Relaxed surfaces of Ni3RhAs8 (P2/m)

Miller indices refer to the conventional cell with roughly a = 4.9 Å, b = 3.5 Å, c = 11.8 Å, beta = 90.1°. A slab's termination, or an adsorbate's site, needn't be the most stable one. Unless it was free, the lattice is the bulk crystal's, which may come from another functional.

A (110) slab (24 As, 9 Ni and 3 Rh atoms), relaxed in RPBE with the first 12 atoms held:
36
Lattice="6.0861 0 0 -0.0122 11.8807 0 0 0 21.3086" pbc="T T F"
As 3.167 3.683 10.065
As 0.174 5.121 10.102
As 3.171 9.703 10.072
As 0.121 11.121 10.068
Ni 0.941 2.922 10.658
Rh 3.976 5.938 10.654
Ni 0.924 8.954 10.651
Ni 3.97 11.879 10.654
As 1.744 0.756 11.241
As 4.781 2.173 11.237
As 1.691 6.756 11.206
As 4.785 8.193 11.244
As 1.534 5.074 7.26
As 4.553 3.708 7.403
As 4.535 9.755 7.435
As 1.492 11.066 7.391
Ni 2.404 2.96 8.023
Ni 2.379 8.961 8.043
Rh 5.441 5.9 8.084
Ni 5.437 11.862 8.052
As 3.227 0.729 8.32
As 0.19 2.201 8.324
As 3.134 6.707 8.267
As 0.186 8.213 8.355
As 1.679 3.664 12.954
As 4.817 5.169 13.042
As 1.675 9.676 12.985
As 4.724 11.147 12.988
Rh 2.51 5.976 13.224
Ni 2.514 0.015 13.257
Ni 5.572 2.915 13.266
Ni 5.548 8.916 13.286
As 0.373 0.81 13.918
As 3.417 2.121 13.874
As 3.398 8.168 13.905
As 0.331 6.802 14.048

A (110) slab with C added as an adsorbate (24 As, 1 C, 9 Ni and 3 Rh atoms), relaxed in RPBE with the first 20 atoms held:
37
Lattice="6.0861 0 0 -0.0122 11.8807 0 0 0 21.3086" pbc="T T F"
As 1.534 5.074 6.01
As 1.492 11.066 6.141
As 4.553 3.708 6.153
As 4.535 9.755 6.185
Ni 2.404 2.96 6.773
Rh 5.441 5.9 6.834
Ni 2.379 8.961 6.793
Ni 5.437 11.862 6.802
As 3.134 6.707 7.017
As 3.227 0.729 7.07
As 0.19 2.201 7.074
As 0.186 8.213 7.105
As 3.167 3.683 8.815
As 3.171 9.703 8.822
As 0.121 11.121 8.818
As 0.174 5.121 8.852
Ni 0.941 2.922 9.408
Rh 3.976 5.938 9.404
Ni 0.924 8.954 9.401
Ni 3.97 11.879 9.404
As 1.705 6.82 9.814
As 1.798 0.787 9.877
As 4.809 2.123 9.876
As 4.831 8.156 9.93
As 1.533 3.705 11.67
As 4.69 5.104 11.8
As 1.449 9.76 11.755
As 4.525 11.308 11.781
Rh 2.365 6.017 11.911
Ni 5.472 2.717 12.018
Ni 5.346 8.966 12.033
Ni 1.896 0.179 12.111
C 5.996 0.722 12.264
As 3.215 8.23 12.585
As 3.102 2.136 12.748
As 0.192 6.815 12.736
As 0.59 1.542 13.825
